Relaxed structures from a DFT study of interstitial H in amorphous In-Ga oxide (In:Ga = 1:2)

They can include metastable forms and reference structures, such as a clean host or a free molecule. Learned potentials proposed many of the starting structures, and made any amorphous part.

A periodic cell (Ga48HIn24O108, charge +1), relaxed in r2SCAN:
181
Lattice="13.1812 0 0 0 13.1812 0 0 0 13.1812" pbc="T T T"
O 5.906 10.779 0.002
Ga 8.111 0.608 0.171
O 8.078 8.629 0.193
In 1.272 8.693 0.22
In 3.728 10.815 0.195
Ga 3.797 3.112 0.413
O 1.563 1.952 0.54
O 2.703 4.558 0.545
O 7.935 5.352 0.649
Ga 9.725 8.736 0.947
O 8.482 12.126 0.858
Ga 4.829 0.546 1.039
O 8.698 2.173 0.989
O 5.276 7.348 0.976
O 3.28 12.707 1.027
In 7.053 3.517 1.083
In 11.932 6.508 1.056
O 1.672 10.556 1.403
Ga 10.476 11.834 1.398
Ga 6.901 11.334 1.484
In 7.266 7.156 1.586
Ga 0.75 12.138 1.639
In 10.689 2.165 1.838
O 4.314 2.117 1.944
O 12.292 11.364 2.008
O 9.396 7.314 2.071
O 2.161 8.045 2.103
O 10.069 10.115 2.15
O 12.504 8.127 2.244
Ga 1.174 2.068 2.329
O 12.648 2.829 2.302
Ga 2.239 4.946 2.273
O 4.199 10.062 2.257
O 5.739 12.586 2.301
O 0.497 5.667 2.394
O 10.411 0.148 2.458
O 11.016 5.109 2.513
O 7.267 9.985 2.591
In 4.297 7.774 2.792
O 1.08 0.306 2.898
Ga 12.091 9.815 2.988
O 6.621 3.441 3.094
Ga 2.379 9.946 3.113
O 2.089 3.364 3.253
Ga 12.566 4.403 3.252
O 3.466 5.834 3.278
Ga 0.823 7.562 3.298
O 6.248 7.36 3.429
Ga 4.681 11.451 3.395
Ga 9.9 6.212 3.491
Ga 8.727 10.15 3.637
In 4.795 2.644 3.831
O 10.226 2.343 3.911
O 0.659 9.544 3.902
O 2.917 11.643 4.006
Ga 9.619 0.374 4.149
O 8.285 5.657 4.136
O 7.915 1.108 4.215
O 3.383 8.886 4.378
In 8.171 3.334 4.459
O 8.766 8.576 4.624
O 11.231 9.995 4.593
O 8.823 11.737 4.564
Ga 1.749 12.954 4.573
Ga 7.472 7.226 4.737
O 10.946 6.972 4.766
O 5.874 11.433 4.786
O 1.139 6.716 4.888
O 5.118 0.916 5.014
Ga 6.752 13.121 4.955
O 12.425 4.353 5.073
O 4.491 3.996 5.31
In 2.904 5.436 5.262
Ga 11.213 2.94 5.541
O 0.349 12.192 5.459
O 2.433 1.134 5.616
O 12.686 1.727 5.596
Ga 10.476 8.597 5.626
O 9.639 3.969 5.782
O 10.37 0.239 5.887
In 12.543 6.304 5.935
In 13.068 10.162 5.886
Ga 3.149 8.697 6.155
Ga 12.184 13.16 6.292
O 3.777 6.954 6.419
O 7.216 3.125 6.457
O 6.929 7.522 6.498
O 12.161 8.385 6.541
Ga 3.98 0.797 6.592
In 9.355 11.692 6.724
In 1.062 2.459 6.771
Ga 5.48 3.631 6.807
O 1.934 4.373 6.753
O 1.678 9.533 6.835
In 5.646 11.055 6.8
O 7.252 12.72 6.755
O 9.493 9.573 6.949
O 11.655 11.353 7.132
Ga 5.388 6.848 7.325
O 4.529 9.361 7.251
Ga 8.951 3.378 7.389
O 10.907 2.84 7.544
O 4.92 2.055 7.587
Ga 8.082 8.632 7.621
O 4.368 12.469 7.571
O 5.279 5.075 7.876
O 0.006 6.353 7.904
O 10.445 7.091 7.935
O 12.299 0.629 8.05
O 7.189 10.248 8.026
In 6.775 1.154 8.157
O 8.792 1.678 8.207
O 2.103 1.418 8.315
Ga 1.239 5.081 8.346
Ga 12.086 7.838 8.424
Ga 10.496 1.014 8.562
O 0.295 3.485 8.599
O 8.566 4.641 8.692
Ga 1.469 9.882 8.672
O 12.846 9.574 8.878
O 1.798 11.688 8.9
O 9.965 12.354 8.947
Ga 11.726 3.498 9.044
Ga 11.611 11.038 8.991
O 5.252 7.385 9.11
O 8.076 7.568 9.055
Ga 4.341 8.985 9.125
Ga 9.57 6.189 9.235
In 0.647 0.169 9.346
O 2.642 8.927 9.617
O 2.284 5.625 9.686
Ga 6.858 10.992 9.664
In 3.679 12.092 9.718
O 6.901 12.842 9.7
O 11.001 4.949 9.825
In 4.396 5.308 9.836
Ga 2.89 2.049 9.854
O 6.743 2.465 9.891
O 5.094 10.533 9.864
O 4.271 0.836 10.049
O 11.1 2.02 10.12
Ga 7.646 4.008 10.161
O 12.002 7.543 10.321
H 7.465 0.058 10.388
Ga 7.024 7.011 10.434
O 10.666 10.11 10.381
O 12.418 12.17 10.37
O 3.72 3.455 10.636
O 6.397 5.29 10.578
O 1.442 1.284 11.016
O 8.821 6.381 11.038
O 7.93 10.62 11.078
In 9.68 11.839 11.083
In 12.209 5.764 11.28
In 5.416 2.032 11.385
Ga 11.672 8.953 11.417
O 0.37 4.199 11.54
O 6.078 8.221 11.506
Ga 10.002 2.171 11.611
O 8.812 3.603 11.615
O 8.96 0.599 11.662
O 3.894 6.231 11.683
O 2.961 11.939 11.702
In 2.035 5.425 11.854
O 13.165 9.831 12.143
Ga 12.702 11.613 12.11
In 0.081 2.337 12.348
Ga 6.999 9.607 12.307
Ga 9.163 5.288 12.464
Ga 4.556 7.653 12.524
Ga 2.356 0.296 12.616
O 3.825 1.506 12.659
O 3.237 8.919 12.682
O 0.489 6.774 12.758
O 10.941 11.746 12.778
O 11.293 2.096 12.948
O 10.95 5.293 12.869
O 5.501 3.564 12.951
O 11.031 8.209 12.997
O 6.323 0.825 13.07
O 0.532 12.798 13.088

A periodic cell (Ga48HIn24O108, charge +1), relaxed in HSE06:
181
Lattice="13.1812 0 0 0 13.1812 0 0 0 13.1812" pbc="T T T"
Ga 8.091 0.603 0.157
O 8.075 8.638 0.203
In 1.3 8.712 0.203
In 3.735 10.836 0.207
Ga 3.854 3.146 0.447
O 2.714 4.549 0.545
O 1.513 1.921 0.556
O 7.951 5.378 0.627
O 8.466 12.136 0.859
O 8.706 2.163 0.963
In 11.965 6.524 1.044
O 5.265 7.355 0.972
Ga 9.721 8.734 0.963
O 3.285 12.724 1.035
Ga 4.82 0.569 1.06
In 7.114 3.541 1.058
O 1.674 10.565 1.412
Ga 10.464 11.829 1.397
Ga 6.888 11.341 1.476
In 7.254 7.164 1.572
Ga 0.736 12.135 1.651
In 10.678 2.141 1.826
O 4.327 2.144 1.988
O 12.278 11.362 2.014
O 9.354 7.338 2.095
O 2.155 8.059 2.091
O 10.048 10.125 2.154
Ga 1.119 2.061 2.334
O 12.597 2.829 2.281
Ga 2.217 4.949 2.261
O 12.477 8.127 2.274
O 4.197 10.071 2.26
O 5.73 12.586 2.303
O 0.49 5.693 2.354
O 10.398 0.145 2.456
O 11.043 5.165 2.509
O 7.249 10.006 2.593
In 4.291 7.766 2.79
O 1.069 0.3 2.917
Ga 12.091 9.819 3
O 6.714 3.443 3.065
Ga 2.382 9.95 3.11
Ga 12.589 4.41 3.229
O 1.922 3.416 3.255
O 3.449 5.83 3.267
Ga 0.822 7.574 3.285
O 6.246 7.343 3.411
Ga 4.688 11.448 3.405
Ga 9.914 6.239 3.488
Ga 8.703 10.155 3.638
In 4.977 2.591 3.846
O 10.234 2.349 3.908
O 0.658 9.553 3.902
O 2.922 11.643 4.011
O 8.309 5.666 4.147
Ga 9.627 0.396 4.15
O 7.926 1.115 4.248
O 3.375 8.876 4.364
In 8.228 3.368 4.459
O 8.751 8.589 4.627
O 11.226 10.003 4.6
O 8.783 11.75 4.565
Ga 1.754 12.946 4.588
Ga 7.471 7.226 4.721
O 10.924 6.981 4.798
O 5.874 11.404 4.801
O 1.137 6.706 4.859
O 5.179 0.863 5.003
O 12.422 4.375 5.048
Ga 6.828 13.05 4.97
In 2.912 5.405 5.241
O 4.492 3.937 5.282
Ga 11.242 2.956 5.542
O 0.353 12.193 5.482
O 2.461 1.1 5.65
O 12.709 1.742 5.633
Ga 10.466 8.61 5.634
O 9.678 3.976 5.793
O 10.394 0.211 5.863
In 12.551 6.325 5.911
In 13.059 10.166 5.887
Ga 3.131 8.683 6.138
Ga 12.196 13.169 6.307
O 7.235 3.211 6.405
O 3.77 6.941 6.385
O 6.905 7.514 6.478
O 12.153 8.396 6.54
Ga 4.043 0.769 6.559
O 1.947 4.372 6.747
In 9.383 11.686 6.711
In 1.1 2.459 6.783
Ga 5.493 3.631 6.792
O 1.672 9.539 6.823
In 5.637 11.031 6.805
O 7.283 12.673 6.779
O 9.456 9.577 6.941
O 11.639 11.348 7.142
O 4.502 9.352 7.237
Ga 5.369 6.838 7.31
Ga 8.944 3.374 7.372
O 10.895 2.809 7.545
O 4.988 2.026 7.552
Ga 8.054 8.617 7.609
O 4.402 12.465 7.581
O 5.241 5.067 7.859
O 0.017 6.369 7.872
O 10.448 7.118 7.968
O 7.135 10.199 8.045
O 12.289 0.603 8.071
In 6.785 1.109 8.188
O 8.775 1.664 8.161
Ga 1.232 5.09 8.33
O 2.071 1.441 8.358
Ga 12.096 7.841 8.425
Ga 10.483 1.013 8.566
O 0.271 3.511 8.571
O 8.58 4.61 8.704
Ga 1.468 9.894 8.66
O 12.848 9.583 8.869
O 1.812 11.695 8.919
Ga 11.71 3.494 9.029
O 8.047 7.524 9.018
Ga 11.614 11.045 9.003
O 9.965 12.357 8.967
O 5.226 7.377 9.092
Ga 4.323 8.979 9.106
Ga 9.563 6.178 9.223
In 0.648 0.168 9.358
O 2.627 8.921 9.595
O 2.274 5.59 9.691
Ga 6.837 10.964 9.67
In 3.679 12.094 9.743
O 6.891 12.812 9.716
O 11.016 4.959 9.811
In 4.383 5.307 9.829
Ga 2.874 2.047 9.891
O 6.761 2.429 9.925
O 5.069 10.524 9.861
O 4.255 0.835 10.069
O 11.065 2.031 10.109
Ga 7.642 3.99 10.164
O 12.044 7.55 10.33
H 7.44 0.024 10.412
Ga 7.018 6.996 10.418
O 10.681 10.116 10.4
O 12.437 12.161 10.375
O 6.389 5.278 10.547
O 3.749 3.448 10.623
O 1.423 1.292 11.036
O 8.815 6.384 11.019
O 7.924 10.609 11.074
In 9.671 11.829 11.084
In 12.214 5.765 11.265
In 5.398 2.032 11.394
Ga 11.678 8.946 11.43
O 6.089 8.206 11.503
Ga 9.992 2.165 11.614
O 8.819 3.614 11.617
O 0.373 4.219 11.569
O 8.956 0.589 11.662
O 3.883 6.245 11.674
O 2.98 11.968 11.726
In 2.034 5.442 11.863
Ga 12.691 11.611 12.118
O 13.157 9.832 12.166
Ga 6.999 9.598 12.307
In 0.077 2.36 12.359
Ga 9.181 5.307 12.444
Ga 4.556 7.661 12.517
Ga 2.346 0.315 12.646
O 3.81 1.548 12.692
O 3.253 8.944 12.68
O 0.51 6.798 12.753
O 10.928 11.754 12.777
O 11.293 2.102 12.934
O 10.961 5.333 12.854
O 5.543 3.559 12.966
O 11.025 8.216 13.01
O 6.303 0.822 13.074
O 0.534 12.771 13.098
O 5.906 10.771 13.178

A periodic cell (Ga48HIn24O108, charge -1), relaxed in r2SCAN:
181
Lattice="13.1812 0 0 0 13.1812 0 0 0 13.1812" pbc="T T T"
O 5.907 10.713 0.049
O 8.092 8.57 0.201
In 1.308 8.726 0.188
In 3.742 10.872 0.225
Ga 8.243 0.564 0.34
O 2.966 4.494 0.426
O 1.532 1.914 0.457
O 7.896 5.259 0.661
Ga 4.878 0.601 1.022
In 11.99 6.493 1.034
O 5.302 7.352 0.985
Ga 9.736 8.701 0.951
O 8.518 12.054 1.019
In 6.945 3.397 1.121
O 3.301 12.784 1.098
O 8.64 2.124 1.216
O 1.692 10.565 1.4
Ga 6.876 11.31 1.528
Ga 10.474 11.779 1.45
In 7.291 7.065 1.601
O 4.818 2.334 1.665
Ga 0.715 12.11 1.653
In 10.728 2.154 1.92
O 9.426 7.252 2.048
O 12.289 11.295 2.04
O 2.195 8.07 2.09
Ga 2.459 4.796 2.154
O 10.084 10.039 2.195
Ga 1.251 2.02 2.251
O 12.523 8.034 2.315
O 4.186 10.086 2.28
O 5.735 12.584 2.33
O 12.751 2.79 2.435
O 0.696 5.546 2.371
O 10.454 0.114 2.514
O 11.14 5.139 2.548
O 7.25 9.924 2.598
In 4.337 7.802 2.8
O 1.069 0.284 2.898
Ga 12.095 9.742 3.025
O 2.411 3.18 3.112
Ga 2.363 9.933 3.121
O 6.65 3.589 3.154
O 3.511 5.829 3.232
Ga 12.677 4.408 3.282
Ga 0.898 7.465 3.253
O 6.269 7.295 3.447
Ga 4.625 11.506 3.406
Ga 9.973 6.226 3.496
Ga 8.709 10.116 3.637
In 4.769 2.7 3.682
O 0.658 9.538 3.914
O 10.25 2.351 3.961
O 2.869 11.64 4.038
Ga 9.606 0.362 4.171
O 8.372 5.67 4.16
O 7.915 1.116 4.263
O 3.368 8.869 4.385
In 8.226 3.399 4.456
O 8.773 8.546 4.626
O 11.217 9.979 4.616
O 8.773 11.714 4.553
Ga 1.702 12.959 4.597
O 5.078 0.884 4.839
O 10.97 6.984 4.801
Ga 7.49 7.192 4.768
O 5.824 11.401 4.782
O 1.153 6.703 4.883
Ga 6.738 13.081 4.907
O 12.492 4.357 5.106
In 2.939 5.451 5.221
O 4.426 3.936 5.271
O 0.308 12.22 5.498
Ga 11.246 2.952 5.591
O 2.402 1.125 5.657
O 12.672 1.743 5.749
Ga 10.452 8.594 5.668
O 9.738 3.986 5.844
O 10.368 0.18 5.876
In 13.042 10.178 5.888
In 12.558 6.325 5.966
Ga 3.113 8.709 6.164
O 7.231 3.521 6.333
O 3.764 6.968 6.4
Ga 12.147 13.154 6.389
Ga 4.045 0.78 6.452
O 6.899 7.513 6.517
O 12.135 8.411 6.574
Ga 5.478 3.648 6.746
O 1.984 4.416 6.73
In 9.299 11.67 6.728
O 7.181 12.607 6.721
In 1.121 2.506 6.816
O 1.657 9.584 6.844
In 5.623 11.03 6.812
O 9.422 9.549 6.966
O 11.629 11.332 7.147
Ga 5.352 6.833 7.343
O 4.482 9.362 7.262
O 5.018 2.004 7.436
Ga 8.871 3.412 7.383
O 4.297 12.462 7.497
O 8.614 1.572 7.688
Ga 8.01 8.639 7.689
O 10.788 2.798 7.771
O 5.176 5.051 7.871
O 0.109 6.482 7.895
O 10.476 7.04 7.962
O 7.1 10.215 8.126
O 12.108 0.586 8.16
In 6.717 0.987 8.228
Ga 1.288 5.159 8.306
Ga 10.23 1.011 8.498
O 2.007 1.545 8.476
O 0.256 3.632 8.475
Ga 12.083 7.86 8.452
Ga 1.417 9.952 8.685
O 8.539 4.576 8.784
O 12.805 9.61 8.912
O 9.82 12.273 8.884
Ga 11.545 11.068 9.008
O 1.685 11.77 8.955
O 5.21 7.393 9.109
O 8.088 7.503 9.065
Ga 4.29 8.987 9.138
Ga 11.786 3.439 9.163
Ga 9.577 6.113 9.246
In 0.515 0.286 9.439
O 2.352 5.644 9.649
O 2.576 8.954 9.602
Ga 6.749 11.087 9.731
In 3.605 12.141 9.681
O 6.705 2.451 9.803
O 11.022 4.948 9.833
O 4.259 0.898 9.935
H 9.698 1.606 9.914
In 4.427 5.308 9.867
O 4.984 10.547 9.882
O 6.723 12.884 9.868
Ga 2.873 2.087 10.039
Ga 7.614 3.924 10.281
O 12.021 7.561 10.346
O 10.62 10.116 10.402
O 12.313 12.197 10.415
Ga 7.093 6.985 10.497
O 11.855 2.242 10.607
O 6.405 5.292 10.574
O 3.49 3.576 10.957
O 1.489 1.243 11.089
O 8.844 6.34 11.09
O 7.89 10.589 11.077
In 9.591 11.856 11.084
In 5.836 1.289 11.278
In 12.204 5.772 11.284
Ga 11.662 8.979 11.426
O 6.109 8.212 11.506
Ga 10.181 2.105 11.556
O 8.908 3.529 11.625
O 0.416 4.294 11.61
O 3.924 6.295 11.679
O 3.027 11.993 11.736
In 2.084 5.44 11.847
O 9.146 0.554 11.908
O 13.178 9.842 12.122
Ga 12.637 11.609 12.139
In 0.013 2.38 12.283
Ga 7.026 9.585 12.335
O 5.916 3.28 12.518
Ga 9.165 5.195 12.503
Ga 4.589 7.702 12.536
O 3.99 1.388 12.555
Ga 2.362 0.339 12.663
O 3.275 8.969 12.682
O 0.528 6.813 12.793
O 10.889 11.618 12.82
Ga 4.098 3.22 12.866
O 10.96 5.294 12.889
O 11.074 8.219 13.022
O 6.447 0.478 13.112
O 11.275 2.119 13.118
O 0.519 12.744 13.107

A periodic cell (Ga48HIn24O108, charge -1), relaxed in HSE06:
181
Lattice="13.1812 0 0 0 13.1812 0 0 0 13.1812" pbc="T T T"
O 5.908 10.706 0.048
O 8.075 8.577 0.211
In 1.329 8.743 0.184
In 3.75 10.886 0.232
Ga 8.225 0.555 0.326
O 2.972 4.499 0.409
O 1.491 1.904 0.455
O 7.887 5.251 0.657
Ga 4.873 0.615 1.028
In 11.99 6.532 1.009
O 5.288 7.346 0.98
Ga 9.715 8.704 0.963
O 8.509 12.057 1.014
In 6.947 3.387 1.135
O 3.304 12.794 1.087
O 8.632 2.111 1.199
O 1.698 10.566 1.407
Ga 10.471 11.771 1.447
Ga 6.871 11.314 1.524
In 7.276 7.053 1.577
O 4.869 2.324 1.706
Ga 0.715 12.105 1.656
In 10.72 2.121 1.91
O 12.287 11.289 2.037
Ga 2.479 4.777 2.147
O 9.39 7.262 2.056
O 2.207 8.078 2.082
Ga 1.233 2.015 2.25
O 10.073 10.043 2.193
O 12.536 8.032 2.324
O 4.189 10.089 2.281
O 5.724 12.577 2.322
O 12.733 2.788 2.437
O 0.724 5.543 2.356
O 10.447 0.101 2.517
O 11.165 5.205 2.526
O 7.242 9.951 2.615
In 4.343 7.795 2.8
O 1.07 0.279 2.903
Ga 12.126 9.743 3.03
O 2.407 3.168 3.087
Ga 2.371 9.932 3.122
O 6.687 3.588 3.167
Ga 12.679 4.425 3.24
O 3.506 5.827 3.236
Ga 0.92 7.432 3.221
O 6.28 7.282 3.426
Ga 4.635 11.499 3.409
Ga 9.978 6.249 3.493
Ga 8.707 10.117 3.638
In 4.823 2.694 3.703
O 10.247 2.361 3.933
O 0.67 9.556 3.917
O 2.878 11.645 4.035
Ga 9.602 0.341 4.172
O 8.4 5.669 4.189
O 7.926 1.107 4.28
O 3.38 8.867 4.375
In 8.24 3.404 4.479
O 8.775 8.547 4.62
O 11.234 9.967 4.61
O 8.796 11.703 4.565
Ga 1.708 12.953 4.604
O 10.957 6.984 4.822
Ga 7.497 7.192 4.754
O 5.82 11.42 4.796
O 5.097 0.899 4.865
O 1.165 6.701 4.863
Ga 6.743 13.088 4.937
O 12.477 4.38 5.06
In 2.951 5.444 5.223
O 4.436 3.926 5.276
Ga 11.264 2.955 5.522
O 0.311 12.225 5.511
O 2.406 1.109 5.681
Ga 10.453 8.603 5.669
O 12.673 1.761 5.772
O 10.381 0.174 5.865
O 9.754 3.936 5.863
In 12.577 6.345 5.931
In 13.039 10.18 5.885
Ga 3.111 8.713 6.151
O 7.246 3.514 6.347
O 3.765 6.971 6.384
Ga 12.15 13.158 6.397
Ga 4.055 0.78 6.466
O 6.892 7.512 6.5
O 12.132 8.414 6.574
O 1.965 4.418 6.715
In 9.32 11.673 6.726
O 7.197 12.593 6.733
In 1.126 2.505 6.83
Ga 5.492 3.642 6.754
O 1.653 9.582 6.833
In 5.625 11.033 6.815
O 9.399 9.556 6.95
O 11.626 11.33 7.149
O 4.474 9.374 7.245
Ga 5.351 6.83 7.329
O 5.044 1.998 7.444
Ga 8.89 3.379 7.404
O 4.317 12.465 7.506
O 8.617 1.546 7.713
Ga 8.004 8.633 7.684
O 10.771 2.773 7.824
O 5.158 5.052 7.86
O 0.081 6.469 7.868
O 10.45 7.092 8.008
O 7.078 10.196 8.129
O 12.125 0.568 8.171
In 6.729 0.975 8.243
Ga 1.269 5.161 8.293
Ga 10.245 1.003 8.523
O 1.998 1.556 8.487
O 0.247 3.635 8.472
Ga 12.081 7.858 8.453
Ga 1.417 9.952 8.673
O 8.538 4.56 8.79
O 12.806 9.611 8.902
O 9.834 12.26 8.896
O 8.048 7.482 9.048
Ga 11.551 11.07 9.014
O 1.714 11.764 8.961
O 5.185 7.391 9.089
Ga 4.281 8.991 9.113
Ga 11.78 3.445 9.172
Ga 9.556 6.11 9.243
In 0.538 0.265 9.434
O 2.326 5.631 9.646
O 2.572 8.948 9.578
Ga 6.742 11.076 9.727
In 3.62 12.136 9.697
O 6.721 2.424 9.829
O 11.026 4.969 9.816
In 4.4 5.333 9.848
H 9.694 1.562 9.943
O 4.977 10.538 9.874
O 6.686 12.869 9.864
O 4.24 0.895 9.958
Ga 2.863 2.085 10.049
Ga 7.601 3.919 10.281
O 12.063 7.567 10.358
O 10.638 10.122 10.421
O 12.345 12.184 10.412
Ga 7.074 6.97 10.489
O 11.838 2.273 10.628
O 6.378 5.282 10.55
O 3.495 3.584 10.933
O 1.475 1.247 11.088
O 8.816 6.33 11.082
O 7.885 10.591 11.074
In 9.591 11.845 11.089
In 5.817 1.284 11.282
In 12.189 5.772 11.276
Ga 11.672 8.975 11.436
O 6.108 8.2 11.509
Ga 10.173 2.104 11.571
O 8.909 3.534 11.617
O 0.405 4.319 11.64
O 3.897 6.314 11.664
O 3.047 12.009 11.745
In 2.066 5.464 11.85
O 9.151 0.539 11.912
O 13.172 9.841 12.146
Ga 12.638 11.608 12.141
In 0.004 2.395 12.277
Ga 7.02 9.581 12.328
O 5.923 3.281 12.536
Ga 9.155 5.194 12.497
Ga 4.58 7.707 12.533
O 3.976 1.422 12.573
Ga 2.358 0.348 12.668
O 3.283 8.988 12.685
Ga 4.104 3.256 12.813
O 0.534 6.84 12.802
O 10.892 11.632 12.818
O 10.946 5.336 12.876
O 11.056 8.234 13.032
O 6.43 0.475 13.1
O 11.274 2.129 13.124
O 0.531 12.723 13.109

A periodic cell (Ga48In24O108), relaxed in r2SCAN:
180
Lattice="13.1812 0 0 0 13.1812 0 0 0 13.1812" pbc="T T T"
O 5.91 10.766 0.048
O 8.048 8.628 0.237
In 1.297 8.694 0.177
In 3.736 10.876 0.222
Ga 8.226 0.594 0.25
O 1.478 1.922 0.417
O 2.914 4.501 0.422
O 7.875 5.265 0.672
O 8.541 12.103 0.939
Ga 4.843 0.618 1.032
In 11.946 6.487 1.027
O 5.271 7.315 0.966
Ga 9.707 8.719 0.961
O 8.673 2.143 1.133
In 6.934 3.398 1.131
O 3.272 12.787 1.082
O 1.696 10.547 1.388
Ga 10.486 11.813 1.436
Ga 6.896 11.388 1.507
In 7.263 7.073 1.576
Ga 0.739 12.106 1.622
O 4.783 2.362 1.665
In 10.718 2.126 1.969
O 9.403 7.259 2.048
O 12.298 11.303 2
O 2.197 8.04 2.069
Ga 1.225 2.023 2.217
Ga 2.421 4.81 2.153
O 10.081 10.074 2.178
O 12.53 8.044 2.266
O 4.204 10.078 2.272
O 5.715 12.622 2.327
O 0.661 5.545 2.369
O 12.722 2.777 2.454
O 11.102 5.121 2.541
O 10.442 0.098 2.582
O 7.26 10.075 2.664
In 4.318 7.768 2.784
O 1.08 0.284 2.861
Ga 12.115 9.752 2.988
O 2.386 3.178 3.097
Ga 2.386 9.932 3.106
O 6.635 3.562 3.168
O 3.502 5.799 3.244
Ga 0.888 7.477 3.245
Ga 12.649 4.408 3.277
O 6.274 7.354 3.425
Ga 4.669 11.48 3.402
Ga 9.939 6.214 3.492
In 4.694 2.755 3.678
Ga 8.756 10.172 3.655
O 0.677 9.51 3.884
O 10.22 2.312 4.014
O 2.899 11.631 4.021
O 8.339 5.68 4.187
Ga 9.589 0.36 4.256
O 7.902 1.117 4.271
O 3.381 8.855 4.369
In 8.172 3.39 4.505
Ga 1.722 12.95 4.548
O 8.778 8.586 4.624
O 11.254 9.953 4.589
O 8.932 11.72 4.651
O 10.96 6.971 4.781
Ga 7.489 7.239 4.75
O 5.842 11.495 4.812
O 5.005 0.984 4.893
O 1.142 6.693 4.87
Ga 6.633 0.041 4.962
O 12.446 4.354 5.101
In 2.918 5.456 5.245
O 4.46 3.996 5.289
O 0.299 12.173 5.385
Ga 11.219 2.962 5.592
Ga 10.47 8.586 5.642
O 2.345 1.107 5.657
O 12.64 1.714 5.66
O 9.667 3.974 5.87
In 13.073 10.137 5.862
In 12.554 6.316 5.952
O 10.306 0.281 6.124
Ga 3.162 8.714 6.153
Ga 12.199 13.107 6.32
O 7.217 3.25 6.441
O 3.779 6.966 6.414
Ga 3.958 0.817 6.522
O 6.917 7.535 6.513
O 12.147 8.387 6.563
O 1.913 4.384 6.709
O 7.182 12.768 6.748
In 1.042 2.465 6.813
Ga 5.458 3.628 6.78
O 1.683 9.55 6.828
In 5.629 11.093 6.83
In 9.231 11.624 6.804
O 9.479 9.533 6.975
O 11.686 11.33 7.13
O 4.54 9.374 7.245
Ga 5.378 6.831 7.338
O 4.931 2.029 7.506
Ga 8.875 3.427 7.457
O 4.27 12.473 7.508
O 10.854 2.793 7.668
Ga 8.031 8.662 7.667
O 5.224 5.057 7.884
O 0.045 6.415 7.907
O 10.439 7.053 7.947
O 12.271 0.611 8.071
Ga 10.38 0.935 8.149
O 7.227 10.349 8.058
In 6.714 1.091 8.258
O 8.709 1.714 8.263
Ga 1.245 5.105 8.305
O 2.062 1.525 8.42
Ga 12.06 7.836 8.439
O 0.248 3.554 8.544
Ga 1.447 9.89 8.669
O 8.49 4.648 8.783
O 12.831 9.566 8.903
O 1.753 11.702 8.917
O 9.904 12.347 8.869
Ga 11.608 11.043 8.992
O 5.25 7.4 9.106
O 8.082 7.591 9.087
Ga 4.325 8.988 9.122
Ga 11.734 3.439 9.152
Ga 9.549 6.168 9.262
In 0.616 0.202 9.376
O 2.328 5.612 9.623
O 2.617 8.913 9.591
Ga 6.793 11.146 9.711
In 3.647 12.127 9.685
O 6.541 2.562 9.806
O 10.98 4.949 9.813
O 5.046 10.549 9.831
In 4.406 5.308 9.869
O 6.689 12.936 9.867
O 4.216 0.898 9.966
Ga 2.855 2.108 10.011
Ga 7.546 3.976 10.262
O 11.943 7.555 10.334
O 10.634 10.152 10.385
O 12.383 12.176 10.37
O 11.507 2.146 10.495
Ga 7.038 7.042 10.469
O 6.369 5.347 10.61
O 1.437 1.254 11.04
O 3.45 3.582 10.967
O 8.807 6.393 11.088
O 7.911 10.638 11.071
In 9.625 11.909 11.052
In 5.788 1.328 11.286
In 12.168 5.77 11.274
Ga 11.627 8.974 11.422
O 0.338 4.23 11.53
O 6.079 8.257 11.515
O 8.837 3.582 11.608
Ga 10.095 2.214 11.706
O 3.855 6.31 11.656
O 3.023 11.996 11.72
O 9.075 0.653 11.756
In 2.037 5.376 11.813
O 13.147 9.821 12.129
Ga 12.654 11.601 12.109
In 13.136 2.318 12.207
Ga 7.013 9.632 12.322
O 5.886 3.308 12.54
Ga 9.115 5.252 12.495
Ga 4.555 7.696 12.522
Ga 2.349 0.345 12.644
O 3.959 1.406 12.567
O 3.258 8.979 12.676
O 0.487 6.773 12.76
O 10.905 11.73 12.789
Ga 4.072 3.233 12.901
O 10.915 5.29 12.873
O 11.023 8.221 13.011
O 6.423 0.516 13.111
O 11.278 2.13 13.145
O 0.532 12.737 13.074
